Relaxed structures: amorphous Hf44La30Zr26 oxynitride with 50% N

A learned potential made each cell by melting and quenching, and DFT then relaxed it at 0 K.

A cell of the glass, with its volume free (Hf18La12N30O31Zr11), relaxed in r2SCAN+rVV10:
102
Lattice="11.461 0 0 0 11.461 0 0 0 11.461" pbc="T T T"
O 1.416 10.872 0.098
N 0.584 4.48 0.231
La 3.26 9.315 0.295
Hf 7.444 10.04 0.273
N 7.373 0.722 0.519
Hf 9.407 1.316 0.46
O 9.53 5.52 0.49
N 3.675 1.429 0.817
N 7.943 8.12 0.924
La 7.108 4.011 0.98
O 4.465 4.217 1.19
Zr 9.837 7.5 1.32
N 0.174 1.648 1.774
O 9.321 2.995 1.763
O 0.677 6.569 1.883
Zr 10.897 4.546 2.015
La 3.147 5.883 1.985
La 0.15 10.637 2.043
N 9.216 0.042 2.289
Hf 4.144 2.63 2.422
Zr 6.483 7.757 2.466
Hf 7.071 0.521 2.617
O 6.81 9.992 2.646
N 6.15 2.374 2.677
O 6.905 5.738 2.684
N 4.386 7.917 2.708
O 2.399 3.771 3.05
N 10.315 8.814 2.985
N 10.065 6.082 3.311
O 1.594 9.189 3.421
Zr 9.74 1.843 3.494
Hf 1.221 1.994 3.545
O 3.111 1.145 3.592
Hf 0.137 7.428 3.813
N 11.286 3.464 3.859
Zr 8.7 9.702 3.898
O 2.198 6.484 4.242
N 7.565 7.9 4.225
Hf 3.156 8.282 4.236
O 11.381 0.595 4.34
Hf 8.158 5.805 4.288
N 8.003 1.063 4.383
N 8.589 3.669 4.424
Hf 6.697 2.886 4.676
N 4.443 3.476 4.833
Hf 2.339 4.499 5.142
O 5.593 0.716 5.24
Hf 3.754 1.45 5.499
O 1.884 2.591 5.588
Hf 10.384 4.032 5.579
O 0.302 8.1 5.729
N 6.651 5.287 5.823
N 9.078 10.255 5.838
O 3.957 8.401 6.014
O 9.344 5.675 6.083
Zr 7.44 0.396 6.241
La 0.241 10.488 6.153
O 0.61 4.883 6.38
La 6.268 7.859 6.383
O 2.624 11.444 6.388
Hf 4.96 4.369 6.67
N 7.009 2.444 6.829
N 3.164 5.231 6.991
O 9.773 2.891 7.086
O 6.637 10.152 7.241
O 4.228 2.377 7.375
Zr 7.946 4.411 7.392
La 10.615 6.946 7.575
O 8.289 7.83 7.642
Hf 8.725 9.76 7.941
O 8.632 0.422 8.047
La 2.98 7.728 8.127
Hf 1.582 4.368 8.239
O 0.3 0.312 8.293
O 10.666 9.301 8.261
La 2.692 0.588 8.529
N 6.1 4.423 8.457
Hf 5.862 2.29 8.57
Zr 10.154 1.573 8.744
N 5.247 7.922 8.749
N 9.124 5.411 8.891
O 0.152 3.108 9.063
N 0.9 6.031 9.096
N 5.024 0.479 9.248
Zr 5.739 9.881 9.17
N 2.234 9.651 9.286
O 2.799 3.369 9.528
N 7.708 9.604 9.786
La 7.571 7.016 9.935
Zr 0.307 9.983 10.001
Zr 10.275 4.4 10.228
N 9.238 2.66 10.331
La 4.464 4.991 10.274
O 10.416 0.166 10.599
O 5.873 2.775 10.602
Hf 0.969 6.552 11.128
Hf 5.328 0.905 11.256
O 6.287 5.806 11.297
N 2.916 6.935 11.283
N 11.167 8.328 11.292
La 1.525 2.216 11.368
N 5.459 10.124 11.357

A cell of the glass, with its volume free (Hf18La12N30O29Zr10), relaxed in r2SCAN+rVV10:
99
Lattice="11.3461 0 0 0 11.3461 0 0 0 11.3461" pbc="T T T"
N 3.513 1.994 0.068
La 10.834 11.05 0.134
Zr 4.801 3.516 0.648
O 3.992 9.025 0.77
N 9.475 9.169 0.834
N 1.805 7.124 0.863
Hf 1.64 2.881 1.078
La 5.75 7.202 1.122
La 4.12 11.257 1.083
O 6.39 0.258 1.181
N 0.139 1.561 1.399
Hf 7.665 1.83 1.496
La 9.213 5.066 1.523
Hf 7.747 9.975 1.581
N 3.281 4.244 1.851
N 0.499 4.674 1.891
La 11.186 8.096 2.078
O 0.726 10.276 2.126
Zr 2.666 6.192 2.37
O 5.678 2.928 2.516
O 8.558 0.155 2.768
N 8.457 3.206 2.819
O 2.505 1.635 2.934
O 7.361 6.032 2.856
O 6.937 8.765 2.984
Hf 0.752 0.634 3.131
N 4.287 7.269 3.131
O 9.897 6.289 3.396
Hf 3.615 3.308 3.788
Zr 6.681 4.362 3.75
Zr 0.264 5.061 3.926
N 1.415 6.893 3.94
N 9.944 8.854 4.041
Hf 5.256 8.635 4.314
Zr 8.393 7.494 4.361
O 10.614 1.049 4.611
Hf 9.063 2.533 4.616
N 2.196 4.475 4.733
N 4.907 4.726 4.697
O 1.512 10.902 4.726
Zr 9.289 10.609 4.799
O 5.317 10.612 4.864
Hf 3.46 6.218 5.072
O 4.317 2.132 5.219
O 6.268 7.219 5.198
N 10.469 3.933 5.266
La 0.86 8.812 5.286
O 3.473 8.511 5.447
O 7.982 0.869 5.524
N 7.638 3.771 5.542
La 3.335 0.223 5.84
N 7.942 9.383 5.887
O 8.536 6.5 6.25
Zr 6.614 11.065 6.452
N 10.575 10.428 6.71
La 5.449 3.461 6.757
Hf 9.179 4.569 6.83
Zr 11.196 1.142 6.853
O 1.697 1.949 6.865
La 1.556 4.326 7.122
N 3.339 6.276 7.053
Hf 6.713 7.125 7.205
O 5.461 8.928 7.304
O 9.944 2.547 7.445
O 5.513 1.15 7.543
O 1.15 8.165 7.537
Hf 3.41 8.427 7.528
O 10.864 5.514 7.653
Hf 8.89 9.454 7.784
N 2.6 10.369 7.805
N 5.964 5.498 8.195
N 7.48 10.725 8.439
O 3.498 3.742 8.45
Hf 0.676 10.082 8.508
O 8.457 4.157 8.775
Hf 0.016 7.013 8.836
N 7.705 7.948 8.775
N 0.188 0.73 8.959
Hf 4 5.716 9.078
La 2.628 1.571 9.221
N 10.336 8.835 9.242
N 4.285 7.907 9.432
Hf 5.971 9.251 9.477
N 1.864 6.38 9.554
La 6.628 1.108 9.73
La 10.199 2.674 9.825
Zr 6.978 4.933 10.022
O 4.982 10.946 10.104
N 1.004 3.467 10.506
O 1.442 9.842 10.468
Hf 8.844 7.951 10.604
N 10.482 6.372 10.75
Zr 2.695 8.312 10.796
N 5.008 5.288 10.888
Hf 0.897 5.485 11.18
O 8.783 1.108 11.258
N 6.961 3.205 11.299
O 7.806 6.243 11.318
N 6.915 8.936 11.292

A cell of the glass, with its volume free (Hf18La13N31O31Zr11), relaxed in r2SCAN+rVV10:
104
Lattice="11.5562 0 0 0 11.5562 0 0 0 11.5562" pbc="T T T"
Hf 9.804 9.561 0.02
N 4.681 1.567 0.274
Hf 7.366 6.355 0.266
Hf 6.614 0.461 0.495
Zr 5.762 3.494 0.531
O 3.302 7.418 0.643
N 8.287 10.811 0.682
Hf 10.565 4.125 0.755
O 3.919 4.416 0.805
N 0.882 4.87 1.075
O 1.893 9.88 1.103
La 1.149 7.386 1.426
N 10.41 2.138 1.468
O 2.244 1.989 1.564
O 6.731 4.784 1.817
O 9.859 8.703 1.894
La 0.598 0.367 2.036
N 5.642 10.505 1.967
N 7.039 7.415 2.056
Zr 7.46 9.445 2.143
Hf 3.62 9.803 2.224
Zr 4.089 1.372 2.337
O 6.25 1.848 2.287
La 4.562 6.35 2.419
O 9.612 4.842 2.502
Zr 2.046 3.824 2.556
La 8.451 2.654 2.761
O 3.95 3.143 3.277
N 3.129 11.384 3.378
Hf 7.658 6.065 3.508
N 3.429 8.277 3.529
N 2.349 5.492 3.791
Hf 10.234 8.83 3.827
O 0.424 7.734 3.905
N 11.06 10.739 3.881
N 8.2 9.924 4.091
N 0.9 3.16 4.22
La 10.967 5.459 4.297
O 7.896 4.221 4.492
N 5.863 6.141 4.466
O 9.364 1.647 4.657
N 9.057 7.085 4.747
La 5.607 3.662 4.854
Hf 2.253 7.308 4.852
La 5.859 10.625 5.055
Hf 9.491 11.283 5.167
Zr 11.15 2.303 5.578
La 1.182 10.391 5.602
Hf 2.177 4.214 5.684
O 5.89 1.342 5.777
O 6.356 8.633 5.992
O 10.205 3.997 6.114
Hf 8.404 8.531 6.141
O 3.337 6.062 6.234
N 10.319 9.396 6.174
N 3.811 3.268 6.279
Zr 5.217 6.919 6.391
N 0.804 5.725 6.52
N 11.031 0.52 6.646
N 2.375 8.506 6.605
La 8.187 5.142 6.754
O 8.146 10.749 6.827
Zr 4.173 1.427 6.908
O 2.43 0.297 7.039
N 5.932 5.228 7.127
N 0.96 2.9 7.165
O 4.888 10.849 7.251
Zr 11.394 4.45 7.847
O 8.252 7.473 7.827
Hf 2.161 6.615 7.964
Hf 10.215 10.59 8.043
Hf 3.521 9.506 8.092
Hf 1.039 1.033 8.232
La 7.212 0.987 8.259
O 7.48 3.295 8.29
N 4.859 8.015 8.393
O 9.544 5.019 8.59
N 4.932 2.082 8.694
Hf 5.338 4.179 8.709
N 0.537 10.654 8.811
O 9.306 0.524 9.164
N 3.577 5.365 9.225
O 0.763 5.58 9.273
N 2.234 8.074 9.44
La 6.897 8.968 9.433
O 9.498 9.375 9.498
La 10.147 7 9.675
O 2.219 1.698 9.761
Hf 8.475 3.852 10.041
N 3.334 10.474 9.959
Hf 4.121 0.769 10.089
O 6.134 11.371 10.146
Zr 4.027 7.14 10.236
N 10.463 3.032 10.369
N 6.41 4.67 10.505
Zr 1.477 9.766 10.452
La 2.176 3.931 10.676
O 5.912 7.511 10.929
O 8.424 7.974 11.141
Zr 9.754 1.281 11.19
O 11.498 8.302 11.227
N 9.141 5.378 11.304
N 7.756 2.182 11.383
O 11.117 11.14 11.53

A cell of the glass, with its volume free (Hf18La12N30O29Zr10), relaxed in r2SCAN+rVV10:
99
Lattice="11.2978 0 0 0 11.2978 0 0 0 11.2978" pbc="T T T"
Zr 8.478 3.201 0.136
O 2.143 2.556 0.298
N 10.099 0.314 0.384
N 5.161 10.031 0.407
Zr 6.166 0.875 0.47
Zr 6.677 6.341 0.513
Zr 1.229 8.724 0.495
N 1.859 10.888 0.539
O 10.299 4.105 0.904
N 4.792 2.362 1.031
La 9.017 9.015 0.996
N 4.671 5.455 1.192
N 1.918 6.888 1.328
La 1.32 4.32 1.48
N 7.616 4.767 1.505
N 7.328 2.214 1.606
O 9.979 6.832 1.738
Hf 11.254 0.012 1.944
N 6.941 7.77 1.918
O 7.203 10.886 2.003
N 11.277 9.243 2.073
La 3.077 1.265 2.277
Zr 5.817 3.687 2.269
Hf 5.81 9.466 2.28
Zr 9.494 5.076 2.614
O 0.772 1.698 2.844
Hf 0.317 7.405 3.084
Zr 8.027 1.276 3.228
O 9.59 11.201 3.177
La 3.428 6.197 3.321
N 3.312 3.435 3.384
N 0.212 5.243 3.466
N 4.584 10.935 3.453
N 4.868 7.997 3.64
O 9.07 3.031 3.693
Hf 6.639 6.874 3.983
N 6.327 2.405 4.215
N 2.075 8.131 4.244
N 5.696 4.978 4.291
O 8.402 5.745 4.275
O 7.603 8.725 4.329
Hf 3.79 9.447 4.585
Hf 9.33 9.745 4.644
N 10.584 8.128 4.7
La 0.386 3.043 4.802
O 7.587 0.035 5.026
Hf 7.655 3.966 5.035
Hf 5.587 0.502 5.071
Hf 4.311 3.474 5.089
O 10.977 10.802 5.321
Hf 0.931 9.191 5.565
O 2.398 10.623 5.843
O 9.767 4.074 5.896
O 2.509 3.874 6.114
O 6.467 7.075 6.076
N 5.129 9.946 6.069
N 4.356 1.68 6.272
La 10.555 6.36 6.344
Hf 6.919 9.014 6.287
N 8.916 9.601 6.747
Zr 10.125 0.241 7.043
N 0.475 1.646 6.98
O 7.203 3.847 6.985
Zr 2.444 1.033 7.132
N 1.079 8.202 7.321
O 3.736 5.923 7.707
La 3.75 8.147 7.833
O 8.624 1.329 7.865
La 9.574 3.566 8.081
Zr 2.353 4.519 8.065
O 0.414 4.941 8.19
N 9.25 6.708 8.163
La 6.152 1.984 8.267
O 6.951 8.456 8.253
La 6.672 5.882 8.366
Hf 8.998 8.671 8.706
O 2.664 2.57 8.78
N 10.553 10.667 8.796
O 2.188 11.028 8.766
Hf 0.867 9.302 8.958
O 4.856 9.834 9.006
O 5.282 3.797 9.288
O 8.17 4.524 9.909
Hf 9.049 0.492 9.952
O 10.062 2.408 10.026
O 4.499 1.079 10.095
N 2.594 8.556 10.095
La 0.842 1.332 10.153
N 5.255 7.081 10.153
Hf 6.225 8.905 10.153
O 8.008 10.062 10.163
N 7.367 1.63 10.325
O 2.717 4.878 10.258
La 10.091 6.152 10.394
N 10.927 8.393 10.388
Hf 3.537 10.499 10.443
Hf 3.914 3.05 10.57
N 8.02 7.47 10.584
Hf 3.517 6.494 11.114

A cell of the glass, with its volume free (Hf18La12N30O31Zr11), relaxed in r2SCAN+rVV10:
102
Lattice="11.4929 0 0 0 11.4929 0 0 0 11.4929" pbc="T T T"
N 2.351 4.073 0.32
O 10.678 10.912 0.35
N 2.016 10.979 0.535
La 1.709 8.309 0.586
N 7.058 9.378 0.589
N 5.559 4.385 0.667
Hf 9.792 5.713 0.666
N 7.611 1.76 0.753
N 5.015 11.433 0.865
Hf 0.75 3.3 1.236
O 8.871 7.489 1.2
N 4.053 8.783 1.426
Zr 3.671 4.007 1.862
N 8.474 4.535 1.901
Hf 0.521 11.408 1.865
N 3.811 2 2.031
Zr 5.923 1.264 2.249
O 10.82 1.767 2.255
Hf 8.889 2.471 2.274
N 10.95 6.051 2.423
Zr 7.485 8.667 2.447
N 0.525 9.441 2.434
Hf 3.536 10.84 2.402
Hf 6.444 4.973 2.538
O 2.259 6.839 2.462
O 9.188 9.779 2.597
O 6.227 7.018 2.66
Hf 10.454 8.155 2.81
Hf 4.042 7.514 3.091
N 1.571 3.721 3.162
O 4.337 5.384 3.3
O 5.819 3.159 3.396
N 1.846 0.25 3.462
N 7.684 1.323 3.499
Zr 1.102 5.648 3.726
N 4.958 0.077 3.857
O 8.767 7.341 3.868
Zr 9.44 5.25 3.954
N 3.294 9.323 3.983
N 9.36 3.177 4.328
Hf 1.288 9.853 4.399
N 6.985 9.275 4.466
La 8.785 11.067 4.537
La 3.632 2.006 4.614
La 0.066 2.194 4.587
N 7.35 5.099 4.608
O 11.275 8.337 4.601
Zr 7.343 2.995 4.937
Hf 5.087 9.814 5.037
O 11.21 11.246 5.046
Hf 7.009 7.108 5.052
N 11.035 5.544 5.246
N 4.963 7.487 5.152
O 2.104 6.459 5.425
Zr 3.962 5.925 6.025
O 1.769 2.25 6.072
O 4.651 3.976 6.085
Hf 0.195 7.226 6.322
O 1.424 9.172 6.445
O 7.549 6.981 6.95
N 8.881 11.302 6.868
N 7.233 2.641 6.995
O 5.317 10.201 7.004
O 4.116 1.436 7.335
O 10.218 8.487 7.292
La 11.145 10.733 7.321
La 7.807 9.262 7.661
O 3.974 6.58 7.851
Hf 2.143 2.358 7.999
Hf 5.164 3.188 7.959
La 8.274 4.921 8.039
Hf 8.292 1.234 8.189
N 0.602 6.769 8.253
La 2.773 8.556 8.364
Hf 5.169 0.1 8.494
O 0.363 3.247 8.627
N 3.322 3.759 8.827
O 6.264 4.575 9.035
O 7.132 11.247 8.995
O 1.915 0.732 9.116
N 10.292 0.619 9.3
Zr 10.819 7.999 9.357
N 8.677 2.998 9.525
N 0.728 9.426 9.538
N 5.633 1.895 9.672
O 4.157 10.412 9.671
La 1.313 5.218 9.802
N 8.869 8.925 9.769
Hf 10.603 2.507 9.971
O 5.857 7.868 10.119
La 4.637 5.82 10.203
O 2.772 7.164 10.319
O 8.644 5.922 10.375
Hf 0.605 11.254 10.408
Zr 6.89 3.096 10.825
Zr 7.74 7.75 10.855
O 11.282 6.887 11.071
La 3.454 1.46 11.159
La 8.531 11.063 11.223
O 0.607 1.759 11.402
O 10.876 4.092 11.444
Zr 5.11 9.61 11.429

A cell of the glass, with its volume free (Hf18La13N31O31Zr11), relaxed in r2SCAN+rVV10:
104
Lattice="11.4346 0 0 0 11.4346 0 0 0 11.4346" pbc="T T T"
Zr 1.457 0.355 0.513
La 10.133 9.545 0.683
N 1.157 2.404 0.757
O 10.559 4.369 0.802
Hf 1.573 7.598 0.813
N 8.649 2.456 0.86
O 10.895 0.328 1
O 7.654 5.26 1.114
N 1.651 5.567 1.085
O 8.213 7.738 1.054
O 1.285 9.761 1.095
O 7.748 11 1.238
N 5.083 3.183 1.273
La 4.493 6.427 1.538
O 4.724 9.869 1.497
Hf 10.546 2.25 1.649
Zr 6.779 9.159 1.588
Zr 7.066 3.394 1.829
O 2.768 0.544 2.126
O 11.366 7.71 2.123
La 5.17 0.684 2.261
Hf 11.237 5.435 2.432
La 2.616 3.17 2.513
O 2.709 7.656 2.638
N 6.145 7.583 2.791
Hf 7.899 6.437 2.873
N 9 9.3 3.079
O 7.159 1.758 3.155
O 9.941 1.178 3.316
O 10.854 3.565 3.265
La 2.43 9.855 3.257
Hf 8.253 11.244 3.338
O 3.92 5.187 3.381
O 7.126 4.597 3.559
N 9.781 6.293 3.671
N 6.396 10.409 3.796
O 1.205 5.151 3.89
Zr 10.493 8.287 3.889
O 4.246 2.129 4.263
Hf 2.76 6.493 4.5
N 0.194 10.152 4.495
N 1.329 1.884 4.693
La 8.658 3.088 4.721
Hf 6.12 8.482 4.727
Hf 10.919 0.678 5.111
La 5.195 4.256 5.124
O 7.41 6.94 5.132
O 8.82 0.335 5.324
O 1.198 7.729 5.289
N 4.189 7.87 5.312
Hf 0.765 3.695 5.371
Zr 3.013 1.184 5.562
N 2.909 10.558 5.705
N 2.805 4.897 5.963
O 6.697 2.617 6.054
N 10.476 2.725 6.095
Hf 1.028 9.655 6.321
La 6.838 0.258 6.498
N 6.185 9.369 6.674
Hf 4.124 9.346 6.818
Zr 8.22 6.677 7.016
N 11.368 11.313 7.015
O 8.258 4.472 7.051
La 1.189 6.497 7.385
N 3.033 1.71 7.511
N 8.934 8.535 7.533
N 0.9 3.896 7.603
N 10.339 6.11 7.566
Hf 3.045 3.845 7.831
Hf 10.227 4.049 7.753
N 5.068 4.479 7.756
Zr 6.71 3.43 8.007
O 2.678 8.578 7.976
N 0.173 8.71 8.083
Zr 9.94 10.245 8.262
O 5.918 1.527 8.469
N 8.065 11.094 8.529
La 0.628 1.411 8.604
N 6.92 7.01 8.625
Zr 7.095 9.155 8.674
O 4.802 10.315 8.75
La 4.49 6.779 8.999
O 2.606 5.431 9.099
Hf 4.089 0.902 9.196
Hf 10.131 7.448 9.223
N 10.276 3.02 9.532
Hf 1.463 9.328 9.651
O 3.49 2.876 9.87
O 11.256 10.733 9.906
O 9.021 8.943 10.058
N 2.471 11.228 10.075
N 7.06 3.382 10.153
N 9.137 5.93 10.174
La 7.49 0.885 10.529
Hf 5.141 3.757 10.746
La 1.084 4.25 10.71
O 0.195 7.891 10.677
Hf 9.041 3.993 10.838
Zr 7.35 6.728 10.817
N 3.014 8.254 10.819
N 6.215 8.751 10.826
N 5.342 5.756 10.878
Zr 4.441 9.806 10.918
O 5.15 0.51 11.019
